Relaxed surfaces of BiNiSe (P213)

Miller indices refer to the conventional cell with roughly a = 6.2 Å. A slab's termination, or an adsorbate's site, needn't be the most stable one. Unless it was free, the lattice is the bulk crystal's, which may come from another functional.

A (100) slab (8 Bi, 8 Ni and 8 Se atoms), relaxed in RPBE:
24
Lattice="6.3218 0 0 0 6.3218 0 0 0 25.6543" pbc="T T F"
Bi 2.667 5.761 7.264
Se 5.705 0.768 7.354
Ni 1.491 1.685 8.159
Ni 4.954 5.029 8.424
Se 0.885 4.013 8.723
Bi 3.971 2.47 8.804
Bi 0.598 0.706 10.451
Se 3.83 5.569 10.512
Ni 1.594 4.612 11.114
Ni 4.482 1.477 11.362
Se 2.267 2.384 12.062
Bi 5.485 3.9 12.088
Se 5.427 0.777 13.592
Bi 2.324 5.583 13.566
Ni 1.321 1.684 14.292
Ni 4.755 4.87 14.54
Se 0.67 3.914 15.142
Bi 3.759 2.455 15.203
Bi 0.81 0.691 16.85
Se 4.046 5.47 16.931
Ni 1.793 4.454 17.23
Ni 4.652 1.475 17.496
Se 2.544 2.393 18.3
Bi 5.828 3.721 18.39

A (100) slab with H added as an adsorbate (8 Bi, 1 H, 8 Ni and 8 Se atoms), relaxed in RPBE with the first 16 atoms held:
25
Lattice="6.3218 0 0 0 6.3218 0 0 0 25.6543" pbc="T T F"
Bi 2.667 5.761 6.014
Se 5.705 0.768 6.104
Ni 1.491 1.685 6.909
Ni 4.954 5.029 7.174
Se 0.885 4.013 7.473
Bi 3.971 2.47 7.554
Bi 0.598 0.706 9.201
Se 3.83 5.569 9.262
Ni 1.594 4.612 9.864
Ni 4.482 1.477 10.112
Se 2.267 2.384 10.812
Bi 5.485 3.9 10.838
Se 5.427 0.777 12.342
Bi 2.324 5.583 12.316
Ni 1.321 1.684 13.042
Ni 4.755 4.87 13.29
Bi 3.758 2.46 13.926
Se 0.704 3.924 13.919
Bi 0.704 0.742 15.581
Se 3.958 5.481 15.645
Ni 1.58 4.553 16.133
Ni 4.54 1.475 16.244
Se 2.447 2.375 17.036
Bi 5.59 3.771 17.231
H 1.555 5.191 17.476

A (100) slab with H added as an adsorbate (8 Bi, 1 H, 8 Ni and 8 Se atoms), relaxed in RPBE with the first 16 atoms held:
25
Lattice="6.3218 0 0 0 6.3218 0 0 0 25.6543" pbc="T T F"
Bi 2.667 5.761 6.014
Se 5.705 0.768 6.104
Ni 1.491 1.685 6.909
Ni 4.954 5.029 7.174
Se 0.885 4.013 7.473
Bi 3.971 2.47 7.554
Bi 0.598 0.706 9.201
Se 3.83 5.569 9.262
Ni 1.594 4.612 9.864
Ni 4.482 1.477 10.112
Se 2.267 2.384 10.812
Bi 5.485 3.9 10.838
Se 5.427 0.777 12.342
Bi 2.324 5.583 12.316
Ni 1.321 1.684 13.042
Ni 4.755 4.87 13.29
Se 0.678 3.926 13.905
Bi 3.735 2.453 13.962
Bi 0.736 0.758 15.62
Se 3.986 5.498 15.656
Ni 1.768 4.549 16.035
Ni 4.507 1.425 16.297
H 5.399 2.607 16.817
Se 2.43 2.45 17.079
Bi 5.909 4.51 17.471

A (100) slab with CO added as an adsorbate (8 Bi, 1 C, 8 Ni, 1 O and 8 Se atoms), relaxed in RPBE with the first 16 atoms held:
26
Lattice="6.3218 0 0 0 6.3218 0 0 0 25.6543" pbc="T T F"
Bi 2.667 5.761 6.014
Se 5.705 0.768 6.104
Ni 1.491 1.685 6.909
Ni 4.954 5.029 7.174
Se 0.885 4.013 7.473
Bi 3.971 2.47 7.554
Bi 0.598 0.706 9.201
Se 3.83 5.569 9.262
Ni 1.594 4.612 9.864
Ni 4.482 1.477 10.112
Se 2.267 2.384 10.812
Bi 5.485 3.9 10.838
Se 5.427 0.777 12.342
Bi 2.324 5.583 12.316
Ni 1.321 1.684 13.042
Ni 4.755 4.87 13.29
Se 0.641 3.916 13.853
Bi 3.791 2.421 14.075
Bi 0.799 0.688 15.536
Se 3.985 5.456 15.593
Ni 1.759 4.461 15.917
Ni 4.622 1.417 16.555
Se 2.349 2.431 17.111
Bi 5.805 3.828 17.112
C 4.948 0.937 18.253
O 5.115 0.66 19.366

A (100) slab with CO added as an adsorbate (8 Bi, 1 C, 8 Ni, 1 O and 8 Se atoms), relaxed in RPBE with the first 16 atoms held:
26
Lattice="6.3218 0 0 0 6.3218 0 0 0 25.6543" pbc="T T F"
Bi 2.667 5.761 6.014
Se 5.705 0.768 6.104
Ni 1.491 1.685 6.909
Ni 4.954 5.029 7.174
Se 0.885 4.013 7.473
Bi 3.971 2.47 7.554
Bi 0.598 0.706 9.201
Se 3.83 5.569 9.262
Ni 1.594 4.612 9.864
Ni 4.482 1.477 10.112
Se 2.267 2.384 10.812
Bi 5.485 3.9 10.838
Se 5.427 0.777 12.342
Bi 2.324 5.583 12.316
Ni 1.321 1.684 13.042
Ni 4.755 4.87 13.29
Se 0.733 3.963 14.032
Bi 3.691 2.374 14.055
Bi 0.387 0.89 15.476
Se 4.238 5.343 15.557
Ni 1.866 4.765 16.272
Ni 2.884 0.731 16.412
Bi 6.145 3.408 17.348
Se 2.547 2.746 17.483
C 2.105 5.872 17.76
O 2.055 5.943 18.937
